Relaxed structures from a DFT study of the asymmetric 38.8° grain boundary (-8 -11 10)/(16 -5 -2) (Σ95) in CsCl-type RuAl

They can include metastable forms and reference structures, such as a clean host or a free molecule. Learned potentials proposed many of the starting structures, and made any amorphous part.

A form of the boundary (172 Al and 172 Ru atoms), relaxed in r2SCAN:
344
Lattice="11.1615 0 0.0035 -2.3917 13.4591 -0.0005 -1.2222 -3.8376 31.0696" pbc="T T T"
Ru 4.385 6.73 0.003
Al 1.992 0.681 0.086
Ru 8.367 8.103 0.159
Al 5.988 2.049 0.251
Ru 1.193 9.463 0.324
Al 9.971 3.412 0.465
Ru 5.174 10.834 0.527
Al 2.798 4.793 0.638
Ru -1.998 12.206 0.715
Al 6.785 6.173 0.822
Ru 4.38 0.135 0.885
Al -0.396 7.531 0.976
Ru 8.365 1.492 1.095
Ru 1.209 2.866 1.241
Al 3.581 8.906 1.163
Al 7.557 10.275 1.315
Ru 5.198 4.235 1.386
Al 0.402 11.647 1.46
Ru 9.178 5.586 1.591
Al 4.375 13.002 1.68
Al 10.76 0.927 1.838
Ru 2.006 6.962 1.771
Ru 5.972 8.337 1.947
Al 3.588 2.304 2.069
Ru -1.206 9.718 2.091
Al 7.582 3.671 2.276
Ru 2.787 11.077 2.305
Al 0.415 5.027 2.417
Ru 6.757 12.449 2.468
Ru 1.986 0.362 2.634
Al 4.406 6.39 2.578
Al 8.384 7.763 2.696
Ru 5.985 1.722 2.805
Al 1.187 9.133 2.873
Ru 9.972 3.089 3.021
Al 5.171 10.489 3.14
Ru 2.811 4.483 3.219
Al -2.015 11.87 3.293
Ru 6.797 5.848 3.409
Al 4.368 -0.187 3.453
Ru -0.39 7.205 3.533
Al 8.35 1.161 3.695
Ru 3.586 8.555 3.704
Al 1.212 2.534 3.79
Al 5.215 3.912 3.872
Ru 7.564 9.911 3.86
Ru 0.392 11.309 3.998
Al 9.193 5.238 4.161
Ru 4.357 12.652 4.241
Ru 10.746 0.605 4.384
Al 2.015 6.617 4.383
Al 5.962 8.008 4.55
Al -1.209 9.391 4.647
Ru 3.571 1.987 4.673
Ru 7.57 3.332 4.895
Al 2.752 10.736 4.868
Ru 0.445 4.679 4.993
Al 6.738 12.09 4.964
Al 1.968 0.015 5.149
Ru 4.441 6.075 5.192
Ru 8.376 7.433 5.25
Al 5.979 1.355 5.261
Ru 1.17 8.794 5.44
Al 9.972 2.723 5.55
Ru 5.131 10.104 5.773
Al 2.748 4.263 5.857
Ru -2.068 11.495 5.886
Al -0.323 6.812 6.023
Ru 4.317 -0.499 6.089
Al 6.839 5.49 6.068
Al 3.542 8.223 6.181
Al 7.464 9.585 6.319
Ru 8.315 0.711 6.445
Ru 1.227 2.272 6.407
Ru 5.089 3.541 6.392
Al 0.338 11.023 6.41
Al 4.199 12.142 6.67
Al -0.283 0.254 6.751
Ru 9.321 4.911 6.758
Al 3.48 1.641 7.35
Ru 1.95 6.515 7.35
Al 7.967 2.955 7.479
Ru 6.206 7.628 7.52
Ru 6.903 11.806 7.549
Al 0.451 4.467 7.578
Al 4.354 5.809 7.612
Al 8.641 7.111 7.581
Ru 2.52 10.278 7.566
Ru 1.937 -0.327 7.719
Al 0.297 8.735 7.748
Ru 5.95 1.317 7.754
Ru -2.173 9.441 8.229
Ru 3.025 3.91 8.573
Ru 5.754 3.648 8.68
Ru 4.821 -0.732 8.779
Al 7.351 -0.415 8.809
Al 4.144 8.403 8.763
Al 9.545 0.826 8.852
Al 1.124 2.144 8.889
Ru 7.799 5.117 8.866
Ru 0.162 11.041 8.938
Ru -0.565 6.735 9.039
Al 6.563 9.901 9.085
Ru 9.882 3.225 9.328
Al -2.321 11.777 9.303
Ru 1.835 8.685 9.596
Al 5.717 6.067 9.788
Ru 4.156 10.717 9.754
Al 2.637 0.062 10.014
Ru 1.114 4.726 10.008
Al 8.116 7.587 10.04
Ru 3.204 6.354 10.119
Al 4.973 1.632 10.173
Ru 8.966 -1.158 10.356
Al -0.657 9.119 10.351
Ru 0.197 0.571 10.543
Al 7.447 3.386 10.633
Ru 5.715 8.249 10.725
Al 1.865 11.048 10.768
Ru 2.582 2.392 10.941
Al -1.482 5.222 10.879
Ru 4.874 4.027 11.092
Ru 8.162 9.916 11.077
Al 6.533 -0.649 11.223
Al 0.93 6.944 11.27
Ru -0.611 11.591 11.412
Al 8.972 1.138 11.457
Al 3.388 8.728 11.57
Al 0.166 2.886 11.652
Ru 7.311 5.788 11.68
Ru 4.202 -0.061 11.857
Al 5.758 10.478 11.949
Ru -1.442 7.48 12.012
Al 2.593 4.663 12.117
Ru 6.558 1.677 12.217
Al 10.595 -1.241 12.304
Ru 0.986 9.262 12.343
Al 4.909 6.351 12.391
Ru 8.981 3.419 12.535
Al 1.789 0.493 12.619
Al 7.345 8.123 12.781
Ru 3.387 11.006 12.752
Ru 0.184 5.135 12.878
Al 4.171 2.271 12.98
Ru 8.185 -0.668 13.111
Al -1.418 9.825 13.128
Ru 2.584 6.926 13.229
Al 6.531 3.994 13.302
Ru -0.575 1.087 13.414
Al 0.98 11.579 13.497
Ru 4.968 8.651 13.586
Ru 1.774 2.811 13.741
Al 8.952 5.723 13.705
Al 5.786 -0.129 13.912
Ru 7.371 10.414 13.946
Al 0.184 7.467 14.03
Ru 4.18 4.565 14.112
Al 8.186 1.632 14.243
Ru 0.999 -1.311 14.292
Al 2.57 9.217 14.401
Ru 6.544 6.304 14.46
Ru 3.381 0.44 14.646
Al -0.599 3.371 14.596
Ru -2.213 8.045 14.815
Al 4.982 10.97 14.758
Al 1.787 5.114 14.914
Ru 5.772 2.206 15.02
Al 9.78 -0.724 15.103
Ru 0.173 9.79 15.159
Al 4.178 6.868 15.289
Ru 8.155 3.94 15.355
Ru 4.974 -1.919 15.538
Al 1 1.011 15.454
Al 6.548 8.611 15.618
Ru -0.607 5.682 15.717
Al 3.369 2.754 15.783
Ru 7.375 -0.169 15.913
Al -2.232 10.345 15.97
Ru 1.776 7.415 16.053
Al 5.761 4.508 16.158
Al 2.565 -1.349 16.314
Ru 9.76 1.577 16.258
Ru 4.166 9.182 16.427
Al 8.146 6.251 16.477
Ru 1.004 3.317 16.613
Al 4.978 0.404 16.672
Al -0.638 7.99 16.83
Ru 6.549 10.933 16.781
Al 7.364 2.155 17.043
Ru 3.367 5.057 16.96
Ru 0.176 -0.792 17.127
Al 1.762 9.75 17.161
Ru 5.774 6.811 17.332
Al -1.404 3.898 17.368
Ru 2.579 0.97 17.487
Al 6.567 -1.958 17.575
Ru 8.123 8.534 17.658
Ru 4.964 2.696 17.844
Al 1.016 5.627 17.77
Al 8.966 -0.203 17.945
Ru -0.637 10.289 17.962
Al 3.377 7.351 18.093
Ru 7.363 4.487 18.195
Ru 4.161 -1.385 18.32
Al 0.202 1.498 18.291
Ru -1.433 6.203 18.538
Al 5.759 9.128 18.454
Ru 6.562 0.36 18.73
Al 2.639 3.27 18.681
Al -3.048 10.862 18.769
Ru 0.99 7.944 18.856
Al 4.954 4.959 18.956
Al 1.789 -0.857 19.123
Ru 8.989 2.141 19.06
Ru 3.346 9.682 19.215
Ru 0.237 3.834 19.393
Al 7.382 6.735 19.42
Al 4.159 0.893 19.502
Al -1.425 8.483 19.615
Ru 8.159 -1.97 19.66
Al 6.618 2.678 19.802
Al 1.015 10.271 19.85
Ru -0.615 -0.295 19.995
Ru 2.674 5.595 19.98
Ru 4.965 7.23 20.131
Al 9.029 4.4 20.193
Al 5.682 -1.427 20.304
Ru 1.833 1.372 20.348
Al 0.1 6.235 20.439
Ru 7.351 9.051 20.53
Al 8.205 0.503 20.721
Ru -1.419 10.78 20.716
Al 2.574 7.989 20.9
Al -0.569 2.034 21.032
Ru 4.343 3.267 20.953
Ru 6.433 4.895 21.064
Al 4.911 9.559 21.059
Ru 3.392 -1.095 21.318
Al 1.831 3.554 21.284
Ru 5.712 0.936 21.477
Ru -2.335 6.396 21.744
Al 9.868 -2.156 21.769
Al 0.984 -0.279 21.988
Ru 8.113 2.886 22.034
Ru 7.386 -1.419 22.134
Ru -0.251 4.505 22.207
Al 6.424 7.477 22.183
Al -1.998 8.795 22.22
Al 3.403 1.219 22.309
Al 0.197 10.036 22.263
Ru 2.727 10.353 22.294
Ru 1.793 5.974 22.392
Ru 4.523 5.712 22.499
Ru 9.72 0.181 22.844
Al 7.251 0.887 23.324
Ru 1.598 8.305 23.319
Ru 5.61 9.949 23.353
Ru 0.645 -2.184 23.523
Ru 5.028 -0.657 23.506
Al -1.093 2.511 23.492
Al 3.194 3.813 23.46
Al 7.096 5.155 23.495
Ru 1.342 1.994 23.552
Al -0.419 6.667 23.593
Ru 5.598 3.107 23.722
Al 4.067 7.98 23.722
Ru -1.773 4.71 24.314
Al 7.831 9.368 24.322
Al 3.348 -2.521 24.402
Ru -0.768 8.91 24.628
Al 7.209 -1.402 24.662
Ru 2.459 6.08 24.68
Ru 6.32 7.35 24.665
Al 0.084 0.037 24.754
Al 4.006 1.399 24.891
Al 7.87 2.81 25.05
Al 0.709 4.132 25.005
Ru 3.23 10.121 24.983
Ru 9.616 -1.873 25.186
Al 4.799 5.358 25.215
Ru 2.416 -0.483 25.3
Al -2.425 6.899 25.522
Ru 6.377 0.828 25.633
Ru -0.828 2.189 25.823
Al 1.569 8.267 25.812
Ru 3.107 3.546 25.881
Al 5.58 9.606 25.923
Al 0.81 -2.468 26.108
Ru 7.103 4.942 26.079
Al 4.795 -1.115 26.204
Ru -0.023 6.29 26.177
Al 8.757 0.231 26.426
Ru 3.976 7.635 26.4
Al 1.585 1.613 26.523
Al 5.533 3.005 26.689
Ru -3.199 9.017 26.689
Ru 3.191 -3.031 26.832
Al -1.645 4.384 26.911
Ru 7.156 -1.688 27.074
Ru -0.016 -0.29 27.213
Al 2.333 5.71 27.201
Al 6.336 7.088 27.283
Ru 3.962 1.067 27.369
Al -0.802 8.461 27.377
Ru 7.937 2.417 27.54
Al 3.179 9.808 27.62
Ru 0.751 3.773 27.663
Al 9.562 -2.249 27.779
Al 2.376 -0.868 27.932
Ru 4.736 5.138 27.853
Ru -2.425 6.533 28.051
Al 6.361 0.489 28.2
Ru 1.563 7.9 28.267
Al -0.837 1.859 28.377
Ru 5.562 9.26 28.439
Al 3.142 3.231 28.495
Ru 0.79 -2.827 28.604
Al 7.133 4.594 28.655
Ru 4.761 -1.456 28.768
Al -0.035 5.951 28.796
Ru 8.754 -0.097 28.981
Al 3.959 7.318 29.004
Ru 1.575 1.285 29.126
Al -3.213 8.694 29.234
Ru 5.541 2.659 29.302
Al 3.173 -3.381 29.393
Ru -1.631 4.035 29.482
Al 7.145 -2.025 29.612
Ru 2.349 5.387 29.687
Al -0.01 -0.653 29.757
Ru 6.339 6.755 29.832
Al 3.966 0.716 29.91
Ru -0.817 8.129 29.977
Al 7.944 2.09 30.096
Ru 3.168 9.486 30.188
Al 0.762 3.449 30.251
Ru 9.546 -2.584 30.358
Al 4.75 4.829 30.435
Ru 2.373 -1.213 30.546
Al -2.424 6.21 30.607
Ru 6.354 0.158 30.749
Al 1.56 7.572 30.821
Ru -0.819 1.519 30.914
Al 5.555 8.94 30.986
